Relaxed surfaces of SmAu3Pd2 (Imm2)

Miller indices refer to the conventional cell with roughly a = 5.4 Å, b = 5.2 Å, c = 7.5 Å. A slab's termination, or an adsorbate's site, needn't be the most stable one. Unless it was free, the lattice is the bulk crystal's, which may come from another functional.

A (011) slab (6 Au, 4 Pd and 2 Sm atoms), relaxed in RPBE with the first 6 atoms held:
12
Lattice="5.4941 0 0 -2.7471 4.7635 0 0 0 22.7866" pbc="T T F"
Au 1.371 0.883 10.542
Au 4.123 0.883 10.542
Pd 2.747 3.273 10.54
Au 0 3.276 12.245
Pd 0 0.128 12.792
Sm 2.747 1.749 13.342
Au 0 0 7.99
Pd 2.747 1.706 8.213
Sm 0 3.259 8.987
Pd 0 1.89 14.893
Au -1.363 4.242 15.125
Au 1.363 4.242 15.125

A (011) slab (6 Au, 4 Pd and 2 Sm atoms), relaxed in RPBE with the first 6 atoms held:
12
Lattice="5.4941 0 0 -2.7471 4.7635 0 0 0 22.7866" pbc="T T F"
Au 0 0 6.74
Pd 2.747 1.706 6.963
Sm 0 3.259 7.737
Au 1.371 0.883 9.292
Au 4.123 0.883 9.292
Pd 2.747 3.273 9.29
Au 0 3.321 10.894
Pd 0 0.114 11.565
Sm 2.747 1.835 12.056
Pd 0 1.998 13.563
Au -1.359 4.345 13.895
Au 1.359 4.345 13.895

A (011) slab (6 Au, 4 Pd and 2 Sm atoms), relaxed in RPBE with the first 6 atoms held:
12
Lattice="5.4941 0 0 -2.7471 4.7635 0 0 0 22.7866" pbc="T T F"
Au -1.363 4.242 6.412
Au 1.363 4.242 6.412
Pd 0 1.89 6.644
Sm 2.747 1.749 8.195
Pd 0 0.128 8.745
Au 0 3.276 9.292
Pd 2.747 3.205 10.934
Au 1.381 0.823 11.003
Au 4.113 0.823 11.003
Sm 0 3.194 12.543
Pd 2.747 1.705 13.314
Au 2.747 4.683 13.532

A (011) slab with C added as an adsorbate (6 Au, 1 C, 4 Pd and 2 Sm atoms), relaxed in RPBE with the first 6 atoms held:
13
Lattice="5.4941 0 0 -2.7471 4.7635 0 0 0 22.7866" pbc="T T F"
Au -1.363 4.242 6.412
Au 1.363 4.242 6.412
Pd 0 1.89 6.644
Sm 2.747 1.749 8.195
Pd 0 0.128 8.745
Au 0 3.276 9.292
Pd 2.67 3.196 10.949
Au 1.326 0.791 11.016
Au 4.063 0.848 10.981
Sm -0.014 3.207 12.597
C 1.39 0.858 13.175
Pd 2.971 1.763 13.687
Au 2.458 4.618 13.786

A (011) slab with C added as an adsorbate (6 Au, 1 C, 4 Pd and 2 Sm atoms), relaxed in RPBE with the first 6 atoms held:
13
Lattice="5.4941 0 0 -2.7471 4.7635 0 0 0 22.7866" pbc="T T F"
Au 0 0 6.74
Pd 2.747 1.706 6.963
Sm 0 3.259 7.737
Au 1.371 0.883 9.292
Au 4.123 0.883 9.292
Pd 2.747 3.273 9.29
Au 0.001 3.337 10.889
Pd 0 0.116 11.6
Sm 2.749 1.853 11.986
Pd 0.002 2.079 13.585
Au -1.405 4.516 14.056
Au 1.408 4.517 14.057
C 0.002 3.378 14.972

A (011) slab with CH3 added as an adsorbate (6 Au, 1 C, 3 H, 4 Pd and 2 Sm atoms), relaxed in RPBE with the first 6 atoms held:
16
Lattice="5.4941 0 0 -2.7471 4.7635 0 0 0 22.7866" pbc="T T F"
Au -1.363 4.242 6.412
Au 1.363 4.242 6.412
Pd 0 1.89 6.644
Sm 2.747 1.749 8.195
Pd 0 0.128 8.745
Au 0 3.276 9.292
Pd 2.732 3.215 10.946
Au 1.372 0.843 11.008
Au 4.09 0.842 10.982
Sm -0.021 3.199 12.599
Pd 2.772 1.638 13.45
Au 2.707 4.722 13.472
C 2.766 1.615 15.544
H 2.733 0.577 15.901
H 3.675 2.106 15.917
H 1.88 2.159 15.9
